Relaxed surfaces of LiSi2P3 (Cmc21)

Miller indices refer to the conventional cell with roughly a = 11.4 Å, b = 6.5 Å, c = 6.2 Å. A slab's termination, or an adsorbate's site, needn't be the most stable one. Unless it was free, the lattice is the bulk crystal's, which may come from another functional.

A (110) slab (4 Li, 12 P and 8 Si atoms), relaxed in r2SCAN:
24
Lattice="6.1075 0 0 0 6.5677 0 0 0 23.7346" pbc="T T F"
P 0.799 1.357 6.995
Li 0.052 5.561 7.149
P 3.662 5.514 7.186
Si 2.763 0.854 7.69
P 3.921 2.317 8.837
Si 0.096 2.072 8.973
Si 3.055 4.4 9
P 0.776 4.241 9.147
P 0.702 0.978 10.792
Li 3.124 1.159 10.928
P 3.837 5.36 10.907
Si 0.018 5.462 10.895
Li 0.071 2.179 12.807
Si 3.072 4.444 12.839
P 0.784 4.546 12.827
P 3.756 2.361 12.942
P 3.829 5.665 14.588
Si 0.001 5.506 14.735
Si 3.15 1.267 14.762
P 0.867 1.021 14.898
Si 5.816 2.484 16.044
P 0.608 4.392 16.549
Li 3.105 4.345 16.585
P 3.853 1.981 16.739

A (010) slab (8 Li, 24 P and 16 Si atoms), relaxed in r2SCAN:
48
Lattice="6.1075 0 0 0 11.3441 0 0 0 25.2623" pbc="T T F"
P 3.77 3.598 6.927
P 3.77 7.746 6.927
Li 6.034 0 7.103
P 3.568 0 7.201
Si 5.759 3.853 7.612
P 0.83 5.672 7.638
Si 5.759 7.491 7.612
Li 3.201 5.672 8.225
Si 3.133 1.902 8.258
P 0.796 2.049 8.297
P 0.796 9.295 8.297
Si 3.133 9.442 8.258
Li 0.158 5.672 10.236
Si 0.02 1.848 10.42
P 3.85 2.002 10.42
P 3.85 9.342 10.42
Si 0.02 9.496 10.42
P 3.797 5.672 10.616
P 0.738 0 11.346
Li 3.124 0 11.596
P 0.812 3.659 11.557
Si 3.103 3.807 11.572
Si 3.103 7.537 11.572
P 0.812 7.685 11.557
Li 0.07 0 13.666
P 3.865 3.659 13.705
Si 0.05 3.807 13.69
Si 0.05 7.537 13.69
P 3.865 7.685 13.705
P 3.792 0 13.916
P 0.744 5.672 14.646
Si 3.074 1.848 14.843
P 0.796 2.002 14.842
P 0.796 9.342 14.842
Si 3.074 9.496 14.843
Li 3.211 5.672 15.026
Si 0.079 1.902 17.004
P 3.85 2.049 16.965
Li 0.148 5.672 17.037
P 3.85 9.295 16.965
Si 0.079 9.442 17.004
Si 2.705 3.853 17.65
P 3.884 5.672 17.625
Si 2.705 7.491 17.65
P 0.514 0 18.061
Li 2.98 0 18.16
P 0.717 3.598 18.335
P 0.717 7.746 18.335
